Relaxed surfaces of Nb4Ga2C (Fd-3m)

Miller indices refer to the conventional cell with roughly a = 12.0 Å. A slab's termination, or an adsorbate's site, needn't be the most stable one. Unless it was free, the lattice is the bulk crystal's, which may come from another functional.

A (111) slab (8 C, 16 Ga and 32 Nb atoms), relaxed in r2SCAN with the first 38 atoms held:
56
Lattice="8.4368 0 0 -4.2184 7.3065 0 0 0 27.0889" pbc="T T F"
Nb 2.109 3.653 6.225
Nb -0.631 2.071 6.282
Nb 4.849 2.071 6.282
Nb 2.109 6.817 6.282
C -2.109 3.666 6.588
C -4.207 7.3 6.588
C -0.011 7.3 6.588
Nb 2.109 0.791 7.071
Nb -0.37 5.084 7.071
Nb 4.588 5.084 7.071
Ga 0.63 2.799 8.445
Ga 3.588 2.799 8.445
Ga 2.109 5.361 8.445
Nb 4.688 0.271 8.847
Nb 7.967 0.271 8.847
Nb 6.328 3.111 8.847
Ga -2.109 6.089 8.876
Nb 2.109 1.218 10.056
C 6.328 1.218 10.056
Nb 0 4.871 10.056
Nb 4.218 4.871 10.056
Ga 2.109 3.653 11.124
Nb -0.476 2.16 11.306
Nb 4.695 2.16 11.306
Nb 2.109 6.639 11.306
Ga -2.109 4.271 11.56
Ga -3.684 6.998 11.56
Ga -0.535 6.998 11.56
Nb 2.109 1.768 13.029
Nb 0.476 4.596 13.029
Nb 3.742 4.596 13.029
C 0 2.435 13.501
C 4.218 2.435 13.501
Nb -2.109 6.089 13.501
C 2.109 6.089 13.501
Nb 4.695 0.275 13.973
Nb 7.96 0.275 13.973
Nb 6.328 3.103 13.973
Ga 2.109 0.613 15.407
Ga -0.524 5.174 15.407
Ga 4.742 5.174 15.407
Nb 0.505 2.727 15.629
Nb 3.713 2.727 15.629
Nb 2.109 5.505 15.629
Ga 6.328 1.218 16.081
C 2.109 3.653 16.852
Nb -2.109 3.921 17.105
Nb -3.986 7.172 17.105
Nb -0.232 7.172 17.105
Nb 2.109 1.834 18.014
Nb 0.534 4.563 18.014
Nb 3.685 4.563 18.014
Ga -0.659 2.055 18.337
Ga 4.877 2.055 18.337
Ga 2.109 6.849 18.337
Ga -2.109 6.089 18.653

A (111) slab with O added as an adsorbate (8 C, 16 Ga, 32 Nb and 1 O atoms), relaxed in r2SCAN with the first 39 atoms held:
57
Lattice="8.4368 0 0 -4.2184 7.3065 0 0 0 27.0889" pbc="T T F"
Ga -2.109 6.089 5.927
Ga -0.655 2.057 6.232
Ga 4.873 2.057 6.232
Ga 2.109 6.845 6.232
Nb 2.109 1.838 6.564
Nb 0.537 4.561 6.564
Nb 3.681 4.561 6.564
Nb -2.109 3.909 7.463
Nb -3.997 7.179 7.463
Nb -0.222 7.179 7.463
C 2.109 3.653 7.732
Ga 6.328 1.218 8.502
Nb 0.506 2.727 8.956
Nb 3.713 2.727 8.956
Nb 2.109 5.505 8.956
Ga 2.109 0.6 9.148
Ga -0.535 5.18 9.148
Ga 4.753 5.18 9.148
Nb 4.695 0.275 10.616
Nb 7.96 0.275 10.616
Nb 6.328 3.103 10.616
C 0 2.435 11.088
C 4.218 2.435 11.088
Nb -2.109 6.089 11.088
C 2.109 6.089 11.088
Nb 2.109 1.768 11.56
Nb 0.476 4.596 11.56
Nb 3.742 4.596 11.56
Ga -2.109 4.271 13.029
Ga -3.684 6.998 13.029
Ga -0.535 6.998 13.029
Nb -0.476 2.16 13.282
Nb 4.695 2.16 13.282
Nb 2.109 6.639 13.282
Ga 2.109 3.653 13.465
Nb 2.109 1.218 14.533
C 6.328 1.218 14.533
Nb 0 4.871 14.533
Nb 4.218 4.871 14.533
Nb 4.689 0.271 15.739
Nb 7.966 0.272 15.739
Nb 6.328 3.11 15.739
Ga -2.109 6.089 15.702
Ga 0.635 2.802 16.16
Ga 3.584 2.802 16.16
Ga 2.109 5.355 16.16
Nb 2.112 0.803 17.501
Nb -0.36 5.078 17.501
Nb 4.579 5.076 17.501
C -2.108 3.693 17.918
C -4.18 7.284 17.918
C -0.034 7.285 17.918
Nb -0.652 2.056 18.374
Nb 4.875 2.057 18.374
Nb 2.109 3.654 18.399
Nb 2.11 6.843 18.374
O 6.33 1.217 19.57

A (111) slab with O added as an adsorbate (8 C, 16 Ga, 32 Nb and 1 O atoms), relaxed in r2SCAN with the first 39 atoms held:
57
Lattice="8.4368 0 0 -4.2184 7.3065 0 0 0 27.0889" pbc="T T F"
Ga -2.109 6.089 5.927
Ga -0.655 2.057 6.232
Ga 4.873 2.057 6.232
Ga 2.109 6.845 6.232
Nb 2.109 1.838 6.564
Nb 0.537 4.561 6.564
Nb 3.681 4.561 6.564
Nb -2.109 3.909 7.463
Nb -3.997 7.179 7.463
Nb -0.222 7.179 7.463
C 2.109 3.653 7.732
Ga 6.328 1.218 8.502
Nb 0.506 2.727 8.956
Nb 3.713 2.727 8.956
Nb 2.109 5.505 8.956
Ga 2.109 0.6 9.148
Ga -0.535 5.18 9.148
Ga 4.753 5.18 9.148
Nb 4.695 0.275 10.616
Nb 7.96 0.275 10.616
Nb 6.328 3.103 10.616
C 0 2.435 11.088
C 4.218 2.435 11.088
Nb -2.109 6.089 11.088
C 2.109 6.089 11.088
Nb 2.109 1.768 11.56
Nb 0.476 4.596 11.56
Nb 3.742 4.596 11.56
Ga -2.109 4.271 13.029
Ga -3.684 6.998 13.029
Ga -0.535 6.998 13.029
Nb -0.476 2.16 13.282
Nb 4.695 2.16 13.282
Nb 2.109 6.639 13.282
Ga 2.109 3.653 13.465
Nb 2.109 1.218 14.533
C 6.328 1.218 14.533
Nb 0 4.871 14.533
Nb 4.218 4.871 14.533
Nb 4.687 0.271 15.748
Nb 7.975 0.261 15.729
Nb 6.323 3.122 15.729
Ga -2.11 6.088 15.667
Ga 0.607 2.786 16.157
Ga 3.576 2.818 16.164
Ga 2.119 5.341 16.164
Nb 2.117 0.763 17.457
Nb -0.389 5.105 17.457
Nb 4.643 5.116 17.507
C 8.415 0.003 17.964
C 6.319 3.633 17.964
C -0.015 7.298 17.99
Nb 4.842 2.071 18.315
Nb 2.105 6.811 18.315
Nb -0.589 2.096 18.41
Nb 2.015 3.599 18.473
O 0.729 2.857 19.683

A (111) slab (8 C, 16 Ga and 32 Nb atoms), relaxed in r2SCAN with the first 39 atoms held:
56
Lattice="8.4368 0 0 -4.2184 7.3065 0 0 0 27.0889" pbc="T T F"
Ga -2.109 6.089 5.927
Ga -0.655 2.057 6.232
Ga 4.873 2.057 6.232
Ga 2.109 6.845 6.232
Nb 2.109 1.838 6.564
Nb 0.537 4.561 6.564
Nb 3.681 4.561 6.564
Nb -2.109 3.909 7.463
Nb -3.997 7.179 7.463
Nb -0.222 7.179 7.463
C 2.109 3.653 7.732
Ga 6.328 1.218 8.502
Nb 0.506 2.727 8.956
Nb 3.713 2.727 8.956
Nb 2.109 5.505 8.956
Ga 2.109 0.6 9.148
Ga -0.535 5.18 9.148
Ga 4.753 5.18 9.148
Nb 4.695 0.275 10.616
Nb 7.96 0.275 10.616
Nb 6.328 3.103 10.616
C 0 2.435 11.088
C 4.218 2.435 11.088
Nb -2.109 6.089 11.088
C 2.109 6.089 11.088
Nb 2.109 1.768 11.56
Nb 0.476 4.596 11.56
Nb 3.742 4.596 11.56
Ga -2.109 4.271 13.029
Ga -3.684 6.998 13.029
Ga -0.535 6.998 13.029
Nb -0.476 2.16 13.282
Nb 4.695 2.16 13.282
Nb 2.109 6.639 13.282
Ga 2.109 3.653 13.465
Nb 2.109 1.218 14.533
C 6.328 1.218 14.533
Nb 0 4.871 14.533
Nb 4.218 4.871 14.533
Nb 4.688 0.271 15.741
Nb 7.967 0.271 15.741
Nb 6.328 3.111 15.741
Ga -2.109 6.089 15.71
Ga 0.629 2.798 16.144
Ga 3.59 2.798 16.144
Ga 2.109 5.363 16.144
Nb 2.11 0.795 17.513
Nb -0.366 5.083 17.513
Nb 4.585 5.082 17.512
C -2.109 3.665 17.996
C -4.208 7.301 17.996
C -0.009 7.301 17.996
Nb -0.63 2.071 18.31
Nb 4.849 2.072 18.31
Nb 2.109 6.817 18.31
Nb 2.109 3.653 18.359
